Relaxed structures from a DFT study of CH adsorbed on Ir(111) precovered with 9.7 F per nm²

They can include metastable forms and reference structures, such as a clean host or a free molecule. Learned potentials proposed many of the starting structures, and made any amorphous part.

A slab (CF10HIr96), relaxed in rev-vdW-DF2 with the first 64 atoms held:
108
Lattice="10.9144 0 0 -5.4572 9.4522 0 0 0 27.5" pbc="T T F"
Ir 1.364 0.788 6
Ir 4.093 0.788 6
Ir 6.822 0.788 6
Ir 9.55 0.788 6
Ir 0 3.151 6
Ir 2.729 3.151 6
Ir 5.457 3.151 6
Ir 8.186 3.151 6
Ir -1.364 5.514 6
Ir 1.364 5.514 6
Ir 4.093 5.514 6
Ir 6.822 5.514 6
Ir -2.729 7.877 6
Ir 0 7.877 6
Ir 2.729 7.877 6
Ir 5.457 7.877 6
Ir 0 0 8.228
Ir 2.729 0 8.228
Ir 5.457 0 8.228
Ir 8.186 0 8.228
Ir -1.364 2.363 8.228
Ir 1.364 2.363 8.228
Ir 4.093 2.363 8.228
Ir 6.822 2.363 8.228
Ir -2.729 4.726 8.228
Ir 0 4.726 8.228
Ir 2.729 4.726 8.228
Ir 5.457 4.726 8.228
Ir -4.093 7.089 8.228
Ir -1.364 7.089 8.228
Ir 1.364 7.089 8.228
Ir 4.093 7.089 8.228
Ir 0 1.575 10.456
Ir 2.729 1.575 10.456
Ir 5.457 1.575 10.456
Ir 8.186 1.575 10.456
Ir -1.364 3.938 10.456
Ir 1.364 3.938 10.456
Ir 4.093 3.938 10.456
Ir 6.822 3.938 10.456
Ir -2.729 6.301 10.456
Ir 0 6.301 10.456
Ir 2.729 6.301 10.456
Ir 5.457 6.301 10.456
Ir -4.093 8.665 10.456
Ir -1.364 8.665 10.456
Ir 1.364 8.665 10.456
Ir 4.093 8.665 10.456
Ir 1.364 0.788 12.684
Ir 4.093 0.788 12.684
Ir 6.822 0.788 12.684
Ir 9.55 0.788 12.684
Ir 0 3.151 12.684
Ir 2.729 3.151 12.684
Ir 5.457 3.151 12.684
Ir 8.186 3.151 12.684
Ir -1.364 5.514 12.684
Ir 1.364 5.514 12.684
Ir 4.093 5.514 12.684
Ir 6.822 5.514 12.684
Ir -2.729 7.877 12.684
Ir 0 7.877 12.684
Ir 2.729 7.877 12.684
Ir 5.457 7.877 12.684
Ir -1.362 7.089 14.846
Ir 2.718 0.003 14.933
Ir 5.465 0.009 14.894
Ir 8.208 0.012 14.926
Ir -2.71 4.703 14.926
Ir -0.002 4.706 14.931
Ir 2.732 4.697 14.919
Ir 5.465 4.701 14.92
Ir -4.083 7.113 14.886
Ir 1.363 7.092 14.853
Ir 4.098 7.098 14.892
Ir 0.003 0.002 14.96
Ir -1.356 2.352 14.966
Ir 1.368 2.354 14.971
Ir 4.097 2.351 14.96
Ir 6.829 2.355 14.961
Ir 2.702 6.319 17.037
Ir 5.475 6.297 17.032
Ir 1.382 8.623 17.041
Ir 2.755 1.542 17.115
Ir 5.462 1.518 17.109
Ir 8.178 1.542 17.112
Ir 0.009 1.558 17.117
Ir -1.358 3.937 17.11
Ir 1.375 3.971 17.117
Ir 4.097 3.97 17.102
Ir 6.823 3.966 17.103
Ir -2.752 6.291 17.103
Ir 0.05 6.304 17.127
Ir -4.091 8.633 17.116
Ir -1.334 8.642 17.115
Ir 4.083 8.605 17.113
C -1.363 7.046 18.345
F 0.008 1.55 19.009
F 2.756 1.54 19.016
F 5.476 1.474 19.02
F 8.177 1.513 19.011
F -1.358 3.984 19.018
F 1.389 3.998 19.027
F 4.106 4.039 19.01
F 6.82 3.997 19.015
F 4.035 8.516 19.034
F -4.064 8.559 19.036
H -1.401 7.019 19.446

A slab (CF10HIr96), relaxed in rev-vdW-DF2 with the first 64 atoms held:
108
Lattice="10.9144 0 0 -5.4572 9.4522 0 0 0 27.5" pbc="T T F"
Ir 1.364 0.788 6
Ir 4.093 0.788 6
Ir 6.822 0.788 6
Ir 9.55 0.788 6
Ir 0 3.151 6
Ir 2.729 3.151 6
Ir 5.457 3.151 6
Ir 8.186 3.151 6
Ir -1.364 5.514 6
Ir 1.364 5.514 6
Ir 4.093 5.514 6
Ir 6.822 5.514 6
Ir -2.729 7.877 6
Ir 0 7.877 6
Ir 2.729 7.877 6
Ir 5.457 7.877 6
Ir 0 0 8.228
Ir 2.729 0 8.228
Ir 5.457 0 8.228
Ir 8.186 0 8.228
Ir -1.364 2.363 8.228
Ir 1.364 2.363 8.228
Ir 4.093 2.363 8.228
Ir 6.822 2.363 8.228
Ir -2.729 4.726 8.228
Ir 0 4.726 8.228
Ir 2.729 4.726 8.228
Ir 5.457 4.726 8.228
Ir -4.093 7.089 8.228
Ir -1.364 7.089 8.228
Ir 1.364 7.089 8.228
Ir 4.093 7.089 8.228
Ir 0 1.575 10.456
Ir 2.729 1.575 10.456
Ir 5.457 1.575 10.456
Ir 8.186 1.575 10.456
Ir -1.364 3.938 10.456
Ir 1.364 3.938 10.456
Ir 4.093 3.938 10.456
Ir 6.822 3.938 10.456
Ir -2.729 6.301 10.456
Ir 0 6.301 10.456
Ir 2.729 6.301 10.456
Ir 5.457 6.301 10.456
Ir -4.093 8.665 10.456
Ir -1.364 8.665 10.456
Ir 1.364 8.665 10.456
Ir 4.093 8.665 10.456
Ir 1.364 0.788 12.684
Ir 4.093 0.788 12.684
Ir 6.822 0.788 12.684
Ir 9.55 0.788 12.684
Ir 0 3.151 12.684
Ir 2.729 3.151 12.684
Ir 5.457 3.151 12.684
Ir 8.186 3.151 12.684
Ir -1.364 5.514 12.684
Ir 1.364 5.514 12.684
Ir 4.093 5.514 12.684
Ir 6.822 5.514 12.684
Ir -2.729 7.877 12.684
Ir 0 7.877 12.684
Ir 2.729 7.877 12.684
Ir 5.457 7.877 12.684
Ir 2.741 9.445 14.848
Ir 0.013 0.011 14.924
Ir 2.717 0.003 14.926
Ir -1.341 2.356 14.937
Ir 4.08 2.37 14.922
Ir 6.824 2.363 14.854
Ir -2.707 4.728 14.926
Ir 5.449 4.734 14.926
Ir -4.087 7.086 14.946
Ir -1.355 7.069 14.926
Ir 1.382 7.072 14.938
Ir 4.09 7.072 14.924
Ir 0.001 9.45 14.854
Ir 1.373 2.368 14.966
Ir 0.011 4.719 14.972
Ir 2.729 4.716 14.966
Ir 5.477 1.564 17.041
Ir 6.839 3.873 17.042
Ir -1.299 8.682 17.042
Ir 2.78 1.546 17.107
Ir 0.006 1.565 17.116
Ir 8.154 1.59 17.132
Ir -1.391 3.91 17.116
Ir 1.373 3.933 17.119
Ir 4.144 3.908 17.107
Ir -2.718 6.295 17.096
Ir 0.011 6.339 17.116
Ir 2.74 6.301 17.116
Ir 5.463 6.301 17.098
Ir -4.089 8.659 17.098
Ir 1.336 8.685 17.132
Ir 4.1 8.66 17.097
C 2.752 9.438 18.352
F -0.024 1.533 19.025
F 2.844 1.509 19.017
F -1.424 3.899 19.027
F 1.387 3.925 19.01
F 4.209 3.872 19.017
F -2.715 6.294 19.001
F 2.754 6.344 19.025
F 5.489 6.261 19.006
F 0.004 6.372 19.027
F -4.042 8.658 19.006
H 2.802 9.409 19.453

A slab (CF10HIr96), relaxed in rev-vdW-DF2 with the first 64 atoms held:
108
Lattice="10.9144 0 0 -5.4572 9.4522 0 0 0 27.5" pbc="T T F"
Ir 1.364 0.788 6
Ir 4.093 0.788 6
Ir 6.822 0.788 6
Ir 9.55 0.788 6
Ir 0 3.151 6
Ir 2.729 3.151 6
Ir 5.457 3.151 6
Ir 8.186 3.151 6
Ir -1.364 5.514 6
Ir 1.364 5.514 6
Ir 4.093 5.514 6
Ir 6.822 5.514 6
Ir -2.729 7.877 6
Ir 0 7.877 6
Ir 2.729 7.877 6
Ir 5.457 7.877 6
Ir 0 0 8.228
Ir 2.729 0 8.228
Ir 5.457 0 8.228
Ir 8.186 0 8.228
Ir -1.364 2.363 8.228
Ir 1.364 2.363 8.228
Ir 4.093 2.363 8.228
Ir 6.822 2.363 8.228
Ir -2.729 4.726 8.228
Ir 0 4.726 8.228
Ir 2.729 4.726 8.228
Ir 5.457 4.726 8.228
Ir -4.093 7.089 8.228
Ir -1.364 7.089 8.228
Ir 1.364 7.089 8.228
Ir 4.093 7.089 8.228
Ir 0 1.575 10.456
Ir 2.729 1.575 10.456
Ir 5.457 1.575 10.456
Ir 8.186 1.575 10.456
Ir -1.364 3.938 10.456
Ir 1.364 3.938 10.456
Ir 4.093 3.938 10.456
Ir 6.822 3.938 10.456
Ir -2.729 6.301 10.456
Ir 0 6.301 10.456
Ir 2.729 6.301 10.456
Ir 5.457 6.301 10.456
Ir -4.093 8.665 10.456
Ir -1.364 8.665 10.456
Ir 1.364 8.665 10.456
Ir 4.093 8.665 10.456
Ir 1.364 0.788 12.684
Ir 4.093 0.788 12.684
Ir 6.822 0.788 12.684
Ir 9.55 0.788 12.684
Ir 0 3.151 12.684
Ir 2.729 3.151 12.684
Ir 5.457 3.151 12.684
Ir 8.186 3.151 12.684
Ir -1.364 5.514 12.684
Ir 1.364 5.514 12.684
Ir 4.093 5.514 12.684
Ir 6.822 5.514 12.684
Ir -2.729 7.877 12.684
Ir 0 7.877 12.684
Ir 2.729 7.877 12.684
Ir 5.457 7.877 12.684
Ir 0.012 0.007 14.928
Ir 2.715 0.01 14.931
Ir 5.46 0.02 14.888
Ir -1.342 2.354 14.93
Ir 6.807 2.353 14.889
Ir -2.712 4.723 14.922
Ir 0.008 4.702 14.934
Ir 5.446 4.733 14.93
Ir -1.369 7.084 14.888
Ir 1.397 7.076 14.898
Ir 4.096 7.074 14.924
Ir 6.82 7.086 14.947
Ir 2.743 9.448 14.851
Ir 1.377 2.366 14.966
Ir 4.09 2.364 14.957
Ir 2.729 4.713 14.961
Ir 6.848 3.904 17.043
Ir 0.01 6.349 17.046
Ir -1.312 8.641 17.041
Ir 2.753 1.547 17.111
Ir 0.004 1.568 17.115
Ir 5.471 1.564 17.118
Ir 8.172 1.593 17.105
Ir -1.383 3.929 17.11
Ir 4.124 3.934 17.109
Ir 1.35 3.959 17.112
Ir -2.695 6.299 17.101
Ir 2.717 6.304 17.114
Ir 5.464 6.304 17.104
Ir 1.328 8.644 17.122
Ir -4.091 8.655 17.104
Ir 4.097 8.658 17.104
C 2.724 9.447 18.331
F -0.038 1.537 19.025
F 2.767 1.53 19.011
F 5.535 1.536 19.047
F -1.404 3.932 19.028
F 4.145 3.931 19.01
F 1.347 3.969 19.011
F -2.632 6.329 19.017
F 5.492 6.262 19.012
F 2.688 6.363 19.034
F -4.058 8.655 19.012
H 8.2 0 19.434

A slab (CF10HIr96), relaxed in rev-vdW-DF2 with the first 64 atoms held:
108
Lattice="10.9144 0 0 -5.4572 9.4522 0 0 0 27.5" pbc="T T F"
Ir 1.364 0.788 6
Ir 4.093 0.788 6
Ir 6.822 0.788 6
Ir 9.55 0.788 6
Ir 0 3.151 6
Ir 2.729 3.151 6
Ir 5.457 3.151 6
Ir 8.186 3.151 6
Ir -1.364 5.514 6
Ir 1.364 5.514 6
Ir 4.093 5.514 6
Ir 6.822 5.514 6
Ir -2.729 7.877 6
Ir 0 7.877 6
Ir 2.729 7.877 6
Ir 5.457 7.877 6
Ir 0 0 8.228
Ir 2.729 0 8.228
Ir 5.457 0 8.228
Ir 8.186 0 8.228
Ir -1.364 2.363 8.228
Ir 1.364 2.363 8.228
Ir 4.093 2.363 8.228
Ir 6.822 2.363 8.228
Ir -2.729 4.726 8.228
Ir 0 4.726 8.228
Ir 2.729 4.726 8.228
Ir 5.457 4.726 8.228
Ir -4.093 7.089 8.228
Ir -1.364 7.089 8.228
Ir 1.364 7.089 8.228
Ir 4.093 7.089 8.228
Ir 0 1.575 10.456
Ir 2.729 1.575 10.456
Ir 5.457 1.575 10.456
Ir 8.186 1.575 10.456
Ir -1.364 3.938 10.456
Ir 1.364 3.938 10.456
Ir 4.093 3.938 10.456
Ir 6.822 3.938 10.456
Ir -2.729 6.301 10.456
Ir 0 6.301 10.456
Ir 2.729 6.301 10.456
Ir 5.457 6.301 10.456
Ir -4.093 8.665 10.456
Ir -1.364 8.665 10.456
Ir 1.364 8.665 10.456
Ir 4.093 8.665 10.456
Ir 1.364 0.788 12.684
Ir 4.093 0.788 12.684
Ir 6.822 0.788 12.684
Ir 9.55 0.788 12.684
Ir 0 3.151 12.684
Ir 2.729 3.151 12.684
Ir 5.457 3.151 12.684
Ir 8.186 3.151 12.684
Ir -1.364 5.514 12.684
Ir 1.364 5.514 12.684
Ir 4.093 5.514 12.684
Ir 6.822 5.514 12.684
Ir -2.729 7.877 12.684
Ir 0 7.877 12.684
Ir 2.729 7.877 12.684
Ir 5.457 7.877 12.684
Ir 9.549 2.356 14.846
Ir 1.382 2.351 14.894
Ir 6.811 2.38 14.93
Ir 0.012 4.718 14.86
Ir 2.749 4.729 14.927
Ir 8.17 4.725 14.929
Ir -1.379 7.101 14.923
Ir 1.381 7.101 14.925
Ir 4.102 7.068 14.933
Ir -5.443 9.442 14.898
Ir 2.731 9.445 14.891
Ir 2.735 0.002 14.956
Ir 5.46 0 14.954
Ir 4.097 2.36 14.964
Ir 5.459 4.727 14.964
Ir -4.092 7.085 14.965
Ir 1.347 3.954 17.042
Ir 0.001 6.242 17.041
Ir 4.096 8.674 17.044
Ir 0.005 1.578 17.135
Ir 2.686 1.593 17.111
Ir 5.488 1.57 17.106
Ir 8.206 1.562 17.108
Ir 4.073 3.939 17.108
Ir 6.834 3.938 17.11
Ir -1.325 3.958 17.128
Ir -2.688 6.278 17.108
Ir 2.7 6.303 17.11
Ir 5.449 6.32 17.113
Ir -1.35 8.643 17.099
Ir -4.123 8.693 17.113
Ir 1.401 8.672 17.104
C -1.366 2.372 18.368
F 2.663 1.627 19.022
F 5.483 1.572 19.008
F 4.051 3.942 19.007
F 6.874 3.913 19.018
F -2.664 6.277 19.02
F 2.664 6.277 19.025
F 5.429 6.339 19.012
F -1.332 8.622 18.998
F -4.166 8.698 19.025
F 1.435 8.664 19.022
H 9.505 2.381 19.469
